Relaxed structures from a DFT study of a Ge dangling bond (backed by three Si) near the interface of SiO2 on relaxed Si0.75Ge0.25(001)

They can include metastable forms and reference structures, such as a clean host or a free molecule. Learned potentials proposed many of the starting structures, and made any amorphous part.

A periodic cell (Ge24H3O72Si112, charge -1), relaxed in r2SCAN:
211
Lattice="10.9898 0 0 0 10.9898 0 0.0872 0.6446 30.3031" pbc="T T T"
O 10.684 5.229 0.146
O 10.901 0.376 0.312
Ge 1.996 7.577 0.371
O 5.321 9.143 0.424
O 3.52 10.974 0.38
Ge 6.611 1.216 0.549
Si 4.658 4.72 0.721
Si 6.549 6.268 0.734
Si 0.949 1.531 0.837
Si 9.88 10.166 0.798
Si 9.525 4.383 0.889
Si 5.742 8.231 1.727
Si 2.73 0.387 1.797
Si 2.796 5.756 1.799
Si 0.178 8.436 1.825
Si 5.583 2.916 1.936
Si 8.206 0.192 2.049
Si 10.821 2.968 2.197
Si 8.21 5.675 2.255
Si 1.46 4.346 3.238
Si 4.17 7.076 3.198
Si 1.514 9.799 3.2
Si 4.138 1.609 3.26
Si 9.703 7.177 3.281
Si 6.93 9.662 3.271
Si 9.522 1.544 3.48
Si 6.928 4.163 3.459
Ge 0.065 0.124 4.65
Ge 5.494 0.114 4.597
Si 2.787 2.97 4.645
Ge 0.046 5.697 4.636
Si 2.849 8.451 4.613
Ge 5.488 5.653 4.659
Si 8.338 8.444 4.707
Si 8.27 2.907 4.876
Ge 1.451 7.093 6.043
Ge 6.863 1.487 6.125
Ge 1.433 1.573 6.054
Si 4.125 4.293 6.083
Si 9.683 4.322 6.105
Ge 6.938 7.04 6.061
Si 4.148 9.776 6.06
Si 9.673 9.785 6.103
Si 2.805 0.163 7.437
Si 2.787 5.676 7.444
Si 5.532 8.434 7.425
Si 0.049 2.942 7.45
Si 5.492 2.922 7.458
Si 8.304 5.665 7.465
Si 0.047 8.428 7.463
Si 8.307 11.138 7.474
Si 4.136 1.557 8.813
Si 9.66 1.568 8.8
Si 1.431 4.29 8.799
Si 6.926 4.268 8.794
Si 4.155 7.066 8.781
Si 9.646 7.06 8.812
Si 1.443 9.783 8.809
Si 6.921 9.771 8.798
Si 2.802 2.946 10.171
Si 8.312 2.93 10.171
Ge 11.005 5.637 10.176
Ge 5.517 5.656 10.154
Si 2.817 8.424 10.179
Si 8.278 8.433 10.165
Ge 0.047 11.162 10.188
Ge 5.537 11.16 10.181
Si 9.627 9.776 11.544
Ge 1.452 1.597 11.608
Ge 6.95 1.582 11.602
Si 4.146 4.289 11.566
Si 9.641 4.265 11.593
Ge 1.434 7.022 11.573
Ge 6.909 7.059 11.576
Si 4.17 9.777 11.573
Si 5.548 3.002 12.948
Si 8.28 5.649 12.931
Si 10.971 8.391 12.881
Si 2.857 11.17 12.942
Si 0.043 2.962 13
Si 2.784 5.603 12.975
Si 5.504 8.417 12.972
Si 8.33 11.148 12.961
Si 1.376 9.774 14.135
Si 4.255 1.591 14.29
Si 9.659 1.586 14.323
Si 6.875 4.399 14.349
Si 4.08 7.04 14.303
Si 9.653 6.981 14.279
Si 6.97 9.737 14.283
Si 1.44 4.266 14.424
Si 8.285 3.01 15.621
Si 2.642 8.411 15.562
Si 8.341 8.374 15.647
Ge 0.078 11.133 15.631
Si 2.824 2.819 15.737
Ge 5.681 11.169 15.656
Ge 0.062 5.723 15.805
Ge 5.468 5.808 15.783
Ge 3.75 10.138 16.699
Si 2.012 0.813 16.84
Si 10.12 9.34 16.855
Si 7.114 1.578 17.006
Si 0.878 7.695 16.975
Si 4.2 4.23 17.065
Si 6.887 7.25 17.136
Ge 9.741 4.135 17.167
H 10.745 3.071 17.629
O 8.354 0.97 17.93
O 7.522 6.12 18.116
O 3.269 5.064 18.182
O 6.314 8.396 18.182
H 3.937 9.736 18.151
Si 5.464 2.625 18.261
O 9.734 9.772 18.41
O 1.846 0.665 18.508
O 1.108 7.583 18.628
O 4.346 1.491 18.677
Si 8.724 5.409 18.923
Si 8.838 10.939 19.084
O 0.859 5.091 19.302
Si 2.906 1.497 19.414
O 2.238 2.948 19.387
Si 2.357 4.524 19.409
O 9.749 6.571 19.439
O 6.062 3.154 19.674
Si 0.36 6.588 19.666
Si 6.457 9.058 19.655
O 7.479 10.302 19.692
O 9.708 0.715 20.232
O 8.063 4.73 20.247
O 5.006 9.586 20.18
Si 6.606 4.219 20.74
O 2.962 4.914 20.846
O 5.527 5.418 20.841
O 6.986 7.979 20.759
O 3.158 1.059 20.937
O 3.773 7.385 20.864
O 0.747 6.877 21.201
Si 4.096 5.896 21.404
Si 4.186 8.857 21.384
Si 10.271 11.326 21.711
O 2.869 9.656 21.845
O 0.872 0.502 21.944
O 9.96 9.754 21.886
O 6.755 3.457 22.144
Si 2.452 11.206 22.116
Si 6.736 8.02 22.367
O 5.257 8.663 22.608
O 9.493 1.188 22.838
Si 0.411 6.618 22.76
O 6.881 6.531 22.947
O 4.028 5.864 23.01
O 10.086 7.478 23.09
O 7.821 8.935 23.12
O 10.902 5.131 23.166
Si 9.431 8.928 23.16
O 3 0.606 23.58
O 1.726 6.976 23.642
O 5.006 2.232 23.742
Si 6.351 3.105 23.664
Si 9.078 1.846 24.26
O 7.516 2.195 24.276
Si 3.086 6.325 24.252
Si 7.04 5.876 24.423
O 9.94 3.172 24.492
O 6.185 4.499 24.476
Si 10.044 4.77 24.505
O 9.89 9.525 24.549
Si 3.949 1.395 24.634
O 8.589 5.474 24.585
O 2.79 5.024 25.139
O 3.877 7.41 25.148
O 3.031 2.446 25.436
O 9.312 0.864 25.508
O 6.476 6.961 25.494
O 4.682 11.431 25.724
O 10.849 5.245 25.811
Si 10.044 10.46 25.821
O 0.642 10.684 26.004
Si 3.166 3.864 26.189
Si 5.108 7.524 26.208
O 5.199 9.064 26.693
O 4.624 4.05 26.858
Si 4.485 10.482 27.046
O 9.403 9.756 27.127
O 2.894 10.311 27.266
O 2.174 3.902 27.432
Si 10.603 5.209 27.412
Si 1.411 10.893 27.415
O 4.85 6.589 27.496
O 9.092 5.717 27.719
O 1.321 1.464 27.759
O 10.72 3.671 27.971
Si 5.157 5.072 27.998
O 6.734 4.74 28.089
O 0.706 6.199 28.076
Si 1.17 2.975 28.27
O 5.066 11.105 28.437
O 0.607 10.046 28.524
Si 10.059 9.507 28.592
Si 7.96 5.473 28.842
O 10.131 7.98 29.051
O 4.464 4.897 29.445
O 7.354 6.836 29.516
Si 0.419 7.018 29.483
H 7.422 2.406 29.632
O 9.229 10.336 29.7
O 1.553 3.014 29.829
O 8.572 4.513 30.011
Si 5.074 11.234 30.083

A periodic cell (Ge24H3O72Si112, charge +1), relaxed in r2SCAN:
211
Lattice="10.9898 0 0 0 10.9898 0 0.0872 0.6446 30.3031" pbc="T T T"
O 10.528 5.479 0.117
O 10.896 0.35 0.312
O 5.235 9.09 0.407
O 3.466 10.908 0.387
Ge 6.565 1.192 0.531
Si 4.684 4.686 0.667
Si 6.565 6.253 0.693
Ge 1.358 7.031 0.699
Si 0.951 1.512 0.822
Si 9.825 10.195 0.796
Si 9.503 4.421 0.895
Si 5.76 8.222 1.701
Si 2.715 0.376 1.808
Si 5.562 2.892 1.929
Si 2.896 5.66 1.913
Si 8.169 0.222 2.045
Si 0.014 8.515 2.011
Si 10.835 2.994 2.146
Si 8.162 5.649 2.272
Si 4.201 7.127 3.232
Si 4.123 1.596 3.266
Si 1.417 4.326 3.305
Si 6.915 9.668 3.264
Si 1.538 9.814 3.255
Si 9.511 1.579 3.449
Si 9.62 7.118 3.388
Si 6.888 4.136 3.47
Ge 0.035 0.149 4.65
Ge 5.483 0.11 4.606
Si 2.791 2.953 4.673
Ge 5.471 5.635 4.68
Ge 0.031 5.691 4.704
Si 2.842 8.447 4.661
Si 8.286 8.462 4.749
Si 8.255 2.902 4.88
Ge 6.855 1.479 6.135
Ge 1.411 1.573 6.073
Si 4.108 4.29 6.112
Si 9.652 4.303 6.139
Ge 6.906 7.036 6.089
Ge 1.445 7.091 6.085
Si 4.144 9.785 6.087
Si 9.659 9.793 6.114
Si 2.791 0.167 7.455
Si 0.03 2.934 7.477
Si 5.486 2.917 7.471
Si 2.774 5.668 7.477
Si 8.284 5.663 7.487
Si 0.031 8.437 7.479
Si 5.513 8.433 7.455
Si 8.294 11.137 7.491
Si 4.125 1.558 8.829
Si 9.644 1.558 8.823
Si 1.414 4.284 8.823
Si 6.912 4.262 8.814
Si 4.142 7.061 8.808
Si 9.632 7.062 8.826
Si 1.428 9.786 8.827
Si 6.911 9.768 8.816
Si 2.791 2.943 10.188
Si 8.3 2.924 10.188
Ge 10.987 5.635 10.192
Ge 5.505 5.65 10.175
Si 2.802 8.425 10.194
Si 8.267 8.43 10.182
Ge 0.034 11.159 10.21
Ge 5.526 11.159 10.195
Ge 1.442 1.594 11.621
Ge 6.937 1.579 11.621
Si 4.136 4.283 11.585
Si 9.627 4.257 11.609
Ge 1.424 7.019 11.585
Ge 6.901 7.053 11.589
Si 4.159 9.776 11.586
Si 9.615 9.77 11.562
Si 8.263 5.637 12.944
Si 10.963 8.385 12.892
Si 5.539 2.998 12.967
Si 11.026 2.959 13.013
Si 2.775 5.6 12.987
Si 5.493 8.41 12.976
Si 8.318 11.144 12.975
Si 2.849 11.173 12.952
Si 1.37 9.774 14.137
Si 4.242 1.59 14.306
Si 9.649 1.585 14.334
Si 4.075 7.037 14.313
Si 9.647 6.962 14.278
Si 6.957 9.726 14.287
Si 1.438 4.258 14.437
Si 6.862 4.395 14.376
Si 8.284 3.009 15.641
Si 2.641 8.414 15.559
Si 8.329 8.352 15.634
Ge 0.07 11.13 15.632
Ge 5.662 11.156 15.654
Si 2.826 2.827 15.765
Ge 0.055 5.707 15.807
Ge 5.448 5.803 15.809
Ge 3.737 10.137 16.715
Si 2.001 0.816 16.845
Si 10.111 9.316 16.823
Si 0.874 7.685 16.948
Si 7.095 1.559 16.994
Si 4.188 4.241 17.127
Si 6.895 7.227 17.144
Ge 9.751 4.126 17.191
H 10.769 3.068 17.637
O 8.333 0.913 17.887
O 7.524 6.087 18.116
O 3.245 5.051 18.248
O 6.338 8.382 18.182
H 3.938 9.735 18.166
Si 5.476 2.617 18.285
O 9.714 9.716 18.378
O 1.823 0.683 18.507
O 1.104 7.595 18.595
O 4.311 1.525 18.676
Si 8.737 5.409 18.941
Si 8.839 10.9 19.047
Si 2.876 1.513 19.422
O 2.182 2.954 19.446
O 0.855 5.148 19.427
O 9.739 6.6 19.437
Si 2.335 4.53 19.49
O 6.157 3.056 19.692
Si 0.347 6.663 19.681
Si 6.484 9.024 19.664
O 7.497 10.277 19.708
O 9.766 0.691 20.138
O 5.027 9.528 20.192
O 8.096 4.715 20.268
Si 6.652 4.156 20.752
O 5.538 5.327 20.793
O 7.019 7.928 20.752
O 3.162 1.033 20.925
O 2.96 4.89 20.929
O 3.825 7.324 20.961
O 0.696 7.122 21.187
Si 4.156 5.819 21.449
Si 4.237 8.815 21.423
Si 10.292 11.304 21.625
O 9.85 9.769 21.847
O 2.931 9.627 21.885
O 0.89 11.382 21.921
Si 2.479 11.17 22.104
O 6.782 3.429 22.178
Si 6.77 7.929 22.356
O 5.331 8.646 22.632
O 9.552 1.235 22.712
Si 0.568 6.849 22.768
O 6.806 6.422 22.924
O 10.985 5.38 23.12
O 4.175 5.723 23.066
O 7.901 8.703 23.173
Si 9.46 9.04 23.223
O 10.482 7.835 23.428
O 1.976 7.049 23.522
O 3.019 0.63 23.56
Si 6.436 3.043 23.703
O 5.002 2.328 23.831
O 9.561 3.469 23.948
Si 9.1 1.954 24.072
O 7.495 1.937 24.217
Si 3.209 6.298 24.233
Si 10.02 4.935 24.335
Si 7.13 5.9 24.424
O 9.602 9.952 24.517
Si 3.935 1.423 24.63
O 6.52 4.408 24.589
O 8.732 5.875 24.572
O 2.742 5.056 25.144
O 3.962 7.371 25.174
O 9.735 1.33 25.428
O 2.981 2.449 25.434
O 6.531 6.939 25.519
O 10.819 4.927 25.739
O 4.639 11.443 25.739
Si 10.102 10.787 25.758
O 0.712 10.626 25.961
Si 3.126 3.874 26.159
Si 5.184 7.521 26.221
O 5.28 9.069 26.693
O 4.589 4.091 26.818
Si 4.508 10.456 27.025
O 9.387 10.223 27.109
Si 10.534 4.974 27.311
O 2.932 10.169 27.282
O 2.15 3.89 27.426
Si 1.476 10.82 27.375
O 4.925 6.614 27.543
O 1.442 1.388 27.747
O 9.053 5.537 27.667
O 10.714 3.503 27.992
Si 5.124 5.066 27.984
O 0.6 6.051 27.959
Si 1.213 2.889 28.25
O 6.674 4.644 28.178
O 5.042 11.098 28.438
Si 10.035 9.652 28.468
O 0.631 10.028 28.515
O 10.032 8.042 28.623
Si 7.943 5.378 28.829
Si 0.171 7.02 29.16
O 4.38 4.899 29.421
O 7.415 6.78 29.501
H 7.366 2.373 29.604
O 9.234 10.265 29.724
O 1.588 2.96 29.814
O 8.62 4.471 30.012
Si 5.029 11.203 30.073

A periodic cell (Ge24H3O72Si112, net moment 1 μB), relaxed in r2SCAN:
211
Lattice="10.9898 0 0 0 10.9898 0 0.0872 0.6446 30.3031" pbc="T T T"
O 10.639 5.221 0.104
O 10.908 0.381 0.3
O 5.249 9.109 0.431
O 3.485 10.946 0.377
Ge 6.589 1.198 0.542
Ge 1.73 7.333 0.561
Si 4.693 4.706 0.7
Si 6.568 6.268 0.718
Si 0.951 1.542 0.831
Si 9.859 10.201 0.78
Si 9.503 4.364 0.888
Si 5.759 8.229 1.725
Si 2.726 0.401 1.799
Si 5.588 2.907 1.936
Si 2.885 5.705 1.888
Si 0.108 8.506 1.919
Si 8.197 0.21 2.047
Si 10.819 2.97 2.191
Si 8.208 5.668 2.253
Si 4.213 7.103 3.242
Si 1.533 9.83 3.237
Si 4.14 1.611 3.263
Si 1.44 4.339 3.269
Si 9.68 7.155 3.324
Si 6.933 9.669 3.269
Si 9.522 1.551 3.483
Si 6.928 4.159 3.462
Ge 5.498 0.119 4.601
Si 2.855 8.46 4.639
Ge 0.061 0.141 4.669
Si 2.795 2.969 4.659
Ge 5.505 5.646 4.684
Ge 0.05 5.704 4.669
Si 8.327 8.457 4.724
Si 8.272 2.91 4.883
Ge 6.865 1.49 6.133
Ge 1.433 1.584 6.071
Si 4.127 4.296 6.099
Si 9.679 4.321 6.123
Ge 6.941 7.046 6.081
Ge 1.458 7.101 6.065
Si 4.156 9.789 6.076
Si 9.675 9.79 6.115
Si 2.808 0.173 7.45
Si 5.534 8.441 7.44
Si 0.05 2.949 7.467
Si 5.495 2.925 7.469
Si 2.791 5.68 7.46
Si 8.307 5.67 7.482
Si 0.048 8.436 7.476
Si 8.308 11.144 7.484
Si 4.139 1.564 8.826
Si 9.66 1.571 8.812
Si 1.432 4.297 8.813
Si 6.927 4.272 8.805
Si 4.158 7.071 8.794
Si 9.65 7.066 8.825
Si 1.444 9.791 8.82
Si 6.924 9.778 8.809
Si 8.313 2.934 10.18
Si 2.803 2.952 10.181
Ge 11.007 5.643 10.188
Ge 5.519 5.661 10.165
Si 2.817 8.43 10.187
Si 8.28 8.438 10.175
Ge 0.048 11.168 10.2
Ge 5.54 11.165 10.191
Ge 1.453 1.603 11.617
Ge 6.95 1.587 11.612
Si 4.147 4.294 11.576
Si 9.641 4.268 11.601
Ge 1.436 7.029 11.582
Ge 6.911 7.065 11.584
Si 4.171 9.782 11.581
Si 9.628 9.781 11.554
Si 8.279 5.652 12.937
Si 10.971 8.395 12.888
Si 2.858 11.176 12.947
Si 0.043 2.967 13.008
Si 5.549 3.007 12.956
Si 2.785 5.608 12.982
Si 5.503 8.42 12.977
Si 8.33 11.153 12.969
Si 1.377 9.78 14.138
Si 4.254 1.596 14.295
Si 9.658 1.592 14.33
Si 4.081 7.044 14.309
Si 9.654 6.981 14.282
Si 6.968 9.741 14.288
Si 1.44 4.27 14.43
Si 6.875 4.405 14.356
Si 8.285 3.018 15.628
Si 2.643 8.417 15.561
Si 8.338 8.373 15.647
Ge 0.077 11.137 15.633
Si 2.825 2.824 15.744
Ge 5.677 11.171 15.658
Ge 0.061 5.723 15.809
Ge 5.466 5.81 15.79
Ge 3.748 10.141 16.704
Si 2.01 0.817 16.842
Si 10.117 9.339 16.848
Si 7.109 1.58 17.004
Si 0.878 7.699 16.967
Si 4.199 4.233 17.077
Si 6.887 7.25 17.141
Ge 9.743 4.138 17.176
H 10.75 3.074 17.631
O 8.355 0.964 17.913
O 7.521 6.12 18.119
O 3.267 5.069 18.188
O 6.312 8.397 18.183
H 3.936 9.737 18.155
Si 5.463 2.622 18.27
O 9.725 9.762 18.401
O 1.838 0.67 18.508
O 1.108 7.594 18.619
O 4.338 1.495 18.687
Si 8.726 5.415 18.931
Si 8.833 10.935 19.071
O 0.856 5.106 19.311
Si 2.894 1.504 19.417
O 2.228 2.955 19.386
Si 2.351 4.531 19.415
O 9.748 6.583 19.44
O 6.08 3.139 19.678
Si 0.359 6.606 19.662
Si 6.454 9.063 19.655
O 7.472 10.31 19.685
O 9.713 0.709 20.212
O 5.001 9.588 20.179
O 8.069 4.732 20.255
Si 6.614 4.212 20.742
O 5.528 5.406 20.834
O 6.987 7.989 20.762
O 3.133 1.063 20.941
O 2.958 4.916 20.852
O 3.783 7.381 20.873
O 0.75 6.919 21.192
Si 4.102 5.89 21.404
Si 4.185 8.859 21.385
Si 10.257 11.3 21.69
O 2.863 9.652 21.843
O 9.945 9.725 21.848
O 0.852 0.483 21.96
Si 2.436 11.197 22.115
O 6.76 3.454 22.15
Si 6.732 8.027 22.369
O 5.257 8.678 22.612
Si 0.429 6.64 22.747
O 9.444 1.133 22.814
O 6.858 6.531 22.941
O 4.041 5.851 23.013
O 10.922 5.145 23.127
O 10.108 7.487 23.122
O 7.826 8.92 23.138
Si 9.435 8.93 23.149
O 2.987 0.595 23.581
O 1.744 6.986 23.633
O 4.99 2.235 23.746
Si 6.345 3.094 23.665
Si 9.059 1.833 24.219
Si 3.097 6.324 24.242
O 7.494 2.162 24.28
O 9.915 3.171 24.374
Si 10.038 4.761 24.436
Si 7.041 5.87 24.407
O 6.197 4.487 24.485
O 9.909 9.573 24.517
Si 3.933 1.391 24.627
O 8.596 5.484 24.551
O 2.779 5.031 25.139
O 3.89 7.403 25.149
O 3.013 2.441 25.432
O 9.356 0.909 25.502
O 6.492 6.945 25.499
O 4.658 11.428 25.731
O 10.836 5.173 25.774
Si 10.066 10.493 25.795
O 0.666 10.683 26.013
Si 3.153 3.861 26.174
Si 5.125 7.518 26.199
O 5.222 9.058 26.689
O 4.607 4.047 26.853
Si 4.491 10.466 27.04
O 9.411 9.796 27.103
O 2.907 10.255 27.293
O 2.161 3.894 27.423
Si 10.579 5.133 27.36
Si 1.433 10.864 27.423
O 4.86 6.591 27.499
O 9.083 5.655 27.71
O 1.367 1.429 27.799
O 10.717 3.616 27.96
Si 5.141 5.067 27.986
O 0.671 6.163 28.014
O 6.711 4.709 28.107
Si 1.183 2.95 28.266
O 5.06 11.088 28.442
O 0.622 10.008 28.532
Si 10.053 9.525 28.56
Si 7.949 5.434 28.836
O 10.085 7.983 28.993
O 4.44 4.905 29.439
Si 0.315 6.971 29.379
O 7.376 6.816 29.507
H 7.385 2.375 29.61
O 9.233 10.335 29.69
O 1.555 3.029 29.829
O 8.553 4.481 30.018
Si 5.047 11.212 30.083

A periodic cell (Ge24H3O72Si112, charge +1), relaxed in HSE06:
211
Lattice="10.9898 0 0 0 10.9898 0 0.0872 0.6446 30.3031" pbc="T T T"
O 10.565 5.52 0.188
O 10.887 0.335 0.343
O 5.248 9.089 0.42
O 3.481 10.901 0.405
Ge 6.57 1.192 0.54
Si 4.694 4.695 0.696
Si 6.57 6.256 0.726
Ge 1.333 7 0.744
Si 0.943 1.504 0.815
Si 9.82 10.182 0.821
Si 9.52 4.44 0.926
Si 5.761 8.226 1.72
Si 2.715 0.383 1.807
Si 5.565 2.89 1.941
Si 2.902 5.649 1.949
Si 0.006 8.517 2.046
Si 8.166 0.22 2.06
Si 10.848 2.991 2.153
Si 8.166 5.651 2.299
Si 4.198 7.136 3.244
Si 4.119 1.601 3.273
Si 1.425 4.317 3.323
Si 6.917 9.667 3.28
Si 1.541 9.823 3.263
Si 9.618 7.123 3.412
Si 9.512 1.583 3.453
Si 6.889 4.133 3.482
Ge 5.48 0.112 4.611
Ge 0.035 0.153 4.655
Si 2.794 2.951 4.689
Ge 5.471 5.639 4.684
Ge 0.032 5.688 4.714
Si 2.843 8.456 4.671
Si 8.284 8.466 4.768
Si 8.259 2.903 4.888
Ge 6.855 1.48 6.139
Ge 1.412 1.572 6.083
Si 4.11 4.294 6.118
Si 9.654 4.304 6.147
Ge 6.904 7.036 6.099
Ge 1.446 7.095 6.09
Si 4.145 9.79 6.096
Si 9.661 9.799 6.121
Si 2.792 0.168 7.462
Si 0.031 2.937 7.482
Si 5.489 2.922 7.474
Si 2.777 5.672 7.48
Si 8.286 5.664 7.492
Si 0.032 8.441 7.483
Si 5.511 8.436 7.46
Si 8.296 11.14 7.496
Si 4.126 1.564 8.828
Si 9.645 1.563 8.824
Si 1.416 4.287 8.822
Si 6.914 4.264 8.815
Si 4.141 7.067 8.809
Si 9.632 7.067 8.825
Si 1.431 9.787 8.829
Si 6.913 9.77 8.816
Si 2.793 2.948 10.186
Si 8.302 2.929 10.186
Ge 10.989 5.64 10.189
Ge 5.506 5.655 10.171
Si 2.803 8.428 10.194
Si 8.267 8.433 10.18
Ge 0.036 11.163 10.208
Ge 5.528 11.163 10.192
Ge 1.444 1.599 11.62
Ge 6.938 1.583 11.616
Si 4.137 4.288 11.579
Si 9.628 4.263 11.603
Ge 1.426 7.023 11.584
Ge 6.9 7.057 11.587
Si 4.159 9.78 11.581
Si 9.617 9.774 11.556
Si 8.265 5.641 12.938
Si 10.961 8.391 12.885
Si 2.852 11.175 12.947
Si 5.539 3.004 12.958
Si 11.026 2.967 13.005
Si 2.778 5.604 12.982
Si 5.49 8.416 12.972
Si 8.321 11.147 12.965
Si 1.371 9.778 14.128
Si 4.244 1.596 14.294
Si 9.647 1.591 14.319
Si 4.073 7.043 14.306
Si 9.646 6.971 14.267
Si 6.959 9.732 14.274
Si 1.438 4.266 14.425
Si 6.864 4.396 14.363
Si 2.634 8.419 15.55
Si 8.283 3.01 15.627
Si 8.33 8.361 15.62
Ge 0.074 11.14 15.612
Ge 5.667 11.165 15.638
Si 2.827 2.833 15.745
Ge 0.051 5.716 15.791
Ge 5.452 5.805 15.793
Ge 3.737 10.147 16.694
Si 2.005 0.828 16.824
Si 10.11 9.331 16.806
Si 0.864 7.694 16.939
Si 7.095 1.567 16.987
Si 4.188 4.24 17.106
Si 6.901 7.228 17.126
Ge 9.757 4.125 17.17
H 10.774 3.063 17.611
O 8.319 0.93 17.901
O 7.548 6.093 18.085
H 3.939 9.745 18.146
O 3.252 5.047 18.229
O 6.335 8.372 18.166
Si 5.467 2.619 18.266
O 9.713 9.74 18.355
O 1.823 0.699 18.483
O 4.306 1.523 18.645
O 1.083 7.594 18.585
Si 8.739 5.4 18.924
Si 8.832 10.905 19.044
Si 2.879 1.517 19.402
O 2.197 2.96 19.439
O 0.864 5.145 19.4
O 9.739 6.577 19.444
Si 2.344 4.534 19.471
Si 6.477 9.017 19.644
O 6.125 3.06 19.679
Si 0.346 6.651 19.672
O 7.497 10.261 19.691
O 9.749 0.683 20.151
O 8.079 4.697 20.233
O 5.02 9.526 20.163
Si 6.643 4.145 20.737
O 7 7.926 20.738
O 5.536 5.317 20.812
O 3.17 1.036 20.903
O 2.962 4.907 20.906
O 3.838 7.331 20.964
O 0.699 7.095 21.181
Si 4.153 5.825 21.447
Si 4.239 8.829 21.406
Si 10.303 11.312 21.631
O 2.934 9.641 21.867
O 9.893 9.776 21.87
O 0.902 11.411 21.901
Si 2.486 11.184 22.087
O 6.8 3.411 22.157
Si 6.759 7.949 22.34
O 5.332 8.683 22.613
O 9.568 1.231 22.729
Si 0.555 6.828 22.759
O 6.783 6.452 22.923
O 10.974 5.36 23.111
O 4.145 5.728 23.061
O 7.898 8.728 23.133
Si 9.46 9.028 23.219
O 10.45 7.798 23.403
O 3.022 0.637 23.547
O 1.948 7.037 23.54
Si 6.445 3.034 23.68
O 5.034 2.28 23.802
O 9.646 3.432 24.026
Si 9.123 1.939 24.096
O 7.521 1.964 24.221
Si 3.194 6.298 24.238
Si 10.025 4.934 24.343
Si 7.104 5.895 24.405
O 8.703 5.829 24.54
O 9.588 9.888 24.546
Si 3.952 1.411 24.617
O 6.479 4.408 24.551
O 2.758 5.057 25.162
O 3.956 7.37 25.171
O 9.717 1.272 25.445
O 3.027 2.46 25.419
O 6.519 6.926 25.514
O 10.814 5.023 25.747
O 4.632 11.428 25.737
Si 10.086 10.735 25.776
O 0.695 10.569 25.971
Si 3.143 3.872 26.168
Si 5.178 7.517 26.216
O 5.271 9.063 26.689
O 4.589 4.094 26.859
Si 4.502 10.449 27.027
O 9.377 10.191 27.134
Si 10.524 4.991 27.314
O 2.927 10.172 27.289
O 2.142 3.862 27.413
Si 1.463 10.8 27.373
O 4.929 6.618 27.543
O 1.403 1.373 27.712
O 9.048 5.554 27.684
O 10.696 3.498 27.939
Si 5.128 5.081 28.011
O 0.601 6.024 28.01
Si 1.184 2.872 28.218
O 6.676 4.659 28.218
O 5.038 11.082 28.443
Si 10.037 9.637 28.491
O 0.629 10.02 28.528
O 10.044 8.029 28.642
Si 7.949 5.396 28.854
Si 0.185 7.02 29.184
O 4.384 4.935 29.448
O 7.417 6.788 29.535
H 7.379 2.386 29.621
O 9.242 10.242 29.75
O 1.541 2.935 29.785
O 8.657 4.501 30.025
Si 5.036 11.194 30.078
